Relaxed structures: P63mc Ru7B3(0001) on Im-3m W(111)

1 cell of Ru7B3(0001) on 3 of W(111), with [2-1-10] along [1-21]; the film is strained by +3.8% and +3.8% in the plane and −2.8% along its normal. The learned potential PET-MAD placed the film on the substrate, for up to three pairs of terminations. DFT then relaxed up to 6 Å on each side of the interface, with the rest of the substrate held and the rest of the film rigid, and the same atoms of each slab alone.

The interface (15 B, 35 Ru and 39 W atoms), relaxed in r2SCAN+rVV10:
89
Lattice="0 7.7376 0 -6.7009 -3.8688 0 0 0 35.84" pbc="T T F"
W -4.463 -0.004 7.028
W -6.696 3.865 7.028
W -2.229 3.865 7.028
W -6.694 1.286 7.758
W -2.227 1.286 7.758
W -4.461 5.154 7.758
W -6.697 -1.295 8.545
W -4.463 2.573 8.545
W -2.229 6.442 8.545
W -4.463 -0.002 9.515
W -6.697 3.867 9.515
W -2.23 3.867 9.515
W -6.698 1.288 10.431
W -2.231 1.288 10.431
W -4.464 5.157 10.431
W -6.699 -1.29 11.341
W -4.465 2.579 11.341
W -2.232 6.447 11.341
W -4.467 0 12.264
W 0 0 12.264
W -2.234 3.869 12.264
W -4.464 -2.576 13.145
W -6.697 1.296 13.194
W -2.24 1.291 13.212
W -6.697 -1.275 14.056
W -2.234 -1.282 14.095
W -4.458 2.566 14.105
W -0.013 0 14.972
W -2.226 3.861 15.004
W -4.451 0.024 15.055
W -4.457 5.139 15.751
W -6.673 1.328 15.932
W -2.274 1.292 16.03
W -6.682 -1.206 16.672
W -2.267 -1.296 16.851
W -4.431 2.607 16.948
W -6.661 -3.832 17.621
W -2.248 3.929 17.735
Ru -4.597 -2.362 18.165
W -4.377 0.204 18.194
Ru -0.029 5.314 18.697
Ru -1.968 0.148 19.073
Ru -0.35 2.367 19.085
Ru -3.109 2.423 19.875
Ru -5.623 3.81 20.011
B -1.406 4.023 20.012
B -5.124 -1.531 20.136
B -5.097 1.6 20.064
Ru -3.036 5.335 20.108
Ru -3.686 -0.006 21.009
Ru -0.83 6.224 21.143
Ru -6.326 0.009 21.217
Ru -0.965 1.473 21.295
Ru -4.848 -2.389 22.114
Ru -4.823 2.37 22.104
Ru -2.261 3.802 22.126
B -2.792 1.604 22.331
B -6.505 3.852 22.321
B -2.719 6.056 22.275
Ru -1.767 -0.069 23.472
Ru -4.487 0.003 23.473
Ru -0.371 2.372 23.526
Ru -0.366 5.347 23.472
Ru -3.157 2.436 24.281
Ru -5.607 3.864 24.282
Ru -3.148 5.27 24.281
B -5.238 -1.692 24.612
B -5.23 1.667 24.612
B -1.442 3.862 24.612
Ru -6.205 -0.011 25.802
Ru -3.464 -0.015 25.763
Ru -0.873 1.486 25.764
Ru -0.871 6.228 25.763
Ru -4.809 -2.425 26.574
Ru -4.812 2.4 26.572
Ru -2.291 3.855 26.571
B -2.706 1.664 26.796
B -6.499 3.856 26.795
B -2.702 6.049 26.801
Ru -1.734 -0.012 27.986
Ru -4.446 -0.014 28.137
Ru -0.381 2.334 28.136
Ru -0.38 5.377 28.136
Ru -3.127 2.397 28.651
Ru -5.654 3.853 28.654
Ru -3.129 5.308 28.654
B -5.164 -1.81 28.822
B -5.164 1.782 28.818
B -1.576 3.855 28.819

The strained slab of P63mc Ru7B3(0001) alone (15 B and 35 Ru atoms), relaxed in r2SCAN+rVV10:
50
Lattice="0 7.7376 0 -6.7009 -3.8688 0 0 0 23.04" pbc="T T F"
Ru -4.564 0.02 6.607
Ru -0.288 2.491 6.609
Ru -0.288 5.29 6.607
Ru -1.712 0.023 6.993
B -5.138 -1.783 7.511
B -5.138 1.825 7.512
B -1.563 3.891 7.511
Ru -3.048 2.334 7.636
Ru -5.743 3.89 7.636
Ru -3.048 5.446 7.637
Ru -6.18 0.022 8.704
Ru -3.524 0.021 8.842
Ru -0.808 1.59 8.843
Ru -0.807 6.19 8.842
Ru -4.799 -2.37 9.7
Ru -4.801 2.413 9.7
Ru -2.24 3.889 9.7
B -2.691 1.713 9.888
B -6.46 3.89 9.888
B -2.69 6.065 9.888
Ru -1.713 0.021 11.043
Ru -4.511 0.018 11.122
Ru -0.315 2.446 11.122
Ru -0.313 5.336 11.121
Ru -3.134 2.469 11.897
Ru -5.583 3.897 11.898
Ru -3.124 5.303 11.897
B -5.214 -1.66 12.227
B -5.206 1.7 12.228
B -1.418 3.895 12.228
Ru -6.181 0.022 13.418
Ru -3.441 0.018 13.379
Ru -0.849 1.518 13.38
Ru -0.847 6.26 13.379
Ru -4.786 -2.393 14.19
Ru -4.789 2.433 14.188
Ru -2.267 3.887 14.187
B -2.683 1.696 14.412
B -6.475 3.889 14.411
B -2.678 6.081 14.417
Ru -1.71 0.021 15.602
Ru -4.422 0.019 15.753
Ru -0.357 2.367 15.752
Ru -0.356 5.41 15.752
Ru -3.103 2.429 16.267
Ru -5.631 3.885 16.27
Ru -3.105 5.341 16.27
B -5.14 -1.778 16.438
B -5.14 1.815 16.434
B -1.552 3.888 16.435

The interface (15 B, 35 Ru and 39 W atoms), relaxed in r2SCAN+rVV10:
89
Lattice="0 7.7376 0 -6.7009 -3.8688 0 0 0 35.84" pbc="T T F"
W -4.463 -0.004 6.921
W -6.696 3.865 6.921
W -2.229 3.865 6.921
W -6.694 1.286 7.651
W -2.227 1.286 7.651
W -4.461 5.154 7.651
W -6.697 -1.295 8.438
W -4.463 2.573 8.438
W -2.229 6.442 8.438
W -4.463 -0.002 9.408
W -6.697 3.867 9.408
W -2.23 3.867 9.408
W -6.698 1.288 10.324
W -2.231 1.288 10.324
W -4.464 5.157 10.324
W -6.699 -1.29 11.234
W -4.465 2.579 11.234
W -2.232 6.447 11.234
W -4.467 0 12.157
W 0 0 12.157
W -2.234 3.869 12.157
W -4.468 -2.579 13.09
W -2.234 1.291 13.09
W 0 5.158 13.091
W -6.7 -1.296 13.957
W -2.229 -1.284 13.956
W -4.475 2.582 13.957
W -4.467 0 14.899
W 0 0 14.91
W -2.234 3.87 14.89
W -4.456 -2.569 15.832
W -6.698 1.275 15.832
W -2.25 1.296 15.83
W -6.667 -1.331 16.622
W -2.217 -1.237 16.623
W -4.522 2.571 16.625
W -0.005 0.002 17.595
W -2.235 3.87 17.575
W -4.469 0.002 17.662
B -3.458 -1.891 18.464
B -6.615 0.074 18.462
B -3.335 1.824 18.469
Ru -1.2 2.084 18.963
Ru -4.301 3.869 18.962
Ru -1.208 5.66 18.964
Ru -5.515 -1.863 19.344
Ru -2.33 0.03 19.347
Ru -5.564 1.84 19.341
Ru -4.47 0.002 20.413
Ru -3.106 2.409 20.879
Ru -0.54 3.85 20.879
Ru -3.066 5.35 20.88
B -1.007 1.668 21.081
B -4.762 3.905 21.08
B -0.945 6.038 21.081
Ru -0.005 0.002 22.035
Ru -5.445 1.639 22.05
Ru -5.4 -1.658 22.051
Ru -2.568 0.026 22.052
Ru -1.426 2.455 23.015
Ru -3.87 3.878 23.016
Ru -1.415 5.282 23.017
B -3.505 -1.65 23.192
B -6.384 -0.009 23.191
B -3.524 1.664 23.19
Ru -5.886 -2.445 24.397
Ru -4.471 0.003 24.368
Ru -1.641 0.001 24.4
Ru -5.889 2.455 24.395
Ru -3.074 2.422 25.194
Ru -0.567 3.869 25.194
Ru -3.072 5.318 25.196
B -0.994 1.717 25.545
B -4.726 3.872 25.542
B -0.992 6.026 25.545
Ru -0.003 0.003 26.604
Ru -5.244 -1.332 26.675
Ru -2.943 0.001 26.67
Ru -5.233 1.331 26.667
Ru -1.401 2.423 27.486
Ru -3.911 3.873 27.483
Ru -1.407 5.315 27.483
B -3.459 -1.752 28.035
B -6.5 0.004 28.032
B -3.458 1.757 28.035
Ru -5.965 -2.584 28.733
Ru -1.502 -0.003 28.729
Ru -5.959 2.565 28.727
Ru -4.478 0.006 28.79

The strained slab of P63mc Ru7B3(0001) alone (15 B and 35 Ru atoms), relaxed in r2SCAN+rVV10:
50
Lattice="0 7.7376 0 -6.7009 -3.8688 0 0 0 23.04" pbc="T T F"
B -3.49 -1.69 6.645
B -6.434 0.009 6.644
B -3.492 1.706 6.644
Ru -1.45 2.511 6.608
Ru -3.816 3.877 6.608
Ru -1.45 5.242 6.608
Ru -5.725 -2.161 7.304
Ru -1.964 0.009 7.304
Ru -5.724 2.18 7.303
Ru -4.472 0.008 7.622
B -0.952 1.648 8.521
B -4.812 3.877 8.521
B -0.95 6.108 8.521
Ru -3.084 2.414 8.639
Ru -0.55 3.877 8.64
Ru -3.082 5.34 8.64
Ru -0.004 0.01 9.625
Ru -5.367 -1.542 9.757
Ru -2.679 0.009 9.758
Ru -5.369 1.561 9.757
Ru -1.368 2.368 10.675
Ru -3.981 3.878 10.675
Ru -1.37 5.383 10.675
B -3.51 -1.657 10.87
B -6.395 0.008 10.869
B -3.512 1.673 10.868
Ru -4.473 0.008 12.028
Ru -5.888 -2.441 12.057
Ru -1.643 0.005 12.06
Ru -5.891 2.459 12.056
Ru -3.076 2.427 12.854
Ru -0.569 3.874 12.854
Ru -3.074 5.323 12.856
B -0.995 1.721 13.205
B -4.727 3.876 13.202
B -0.994 6.03 13.206
Ru -5.245 -1.328 14.335
Ru -2.945 0.005 14.331
Ru -0.004 0.008 14.264
Ru -5.235 1.335 14.327
Ru -1.403 2.428 15.147
Ru -3.913 3.878 15.144
Ru -1.408 5.319 15.144
B -3.461 -1.747 15.695
B -6.502 0.008 15.692
B -3.459 1.761 15.695
Ru -5.966 -2.579 16.393
Ru -4.48 0.011 16.45
Ru -1.504 0.002 16.389
Ru -5.96 2.57 16.387
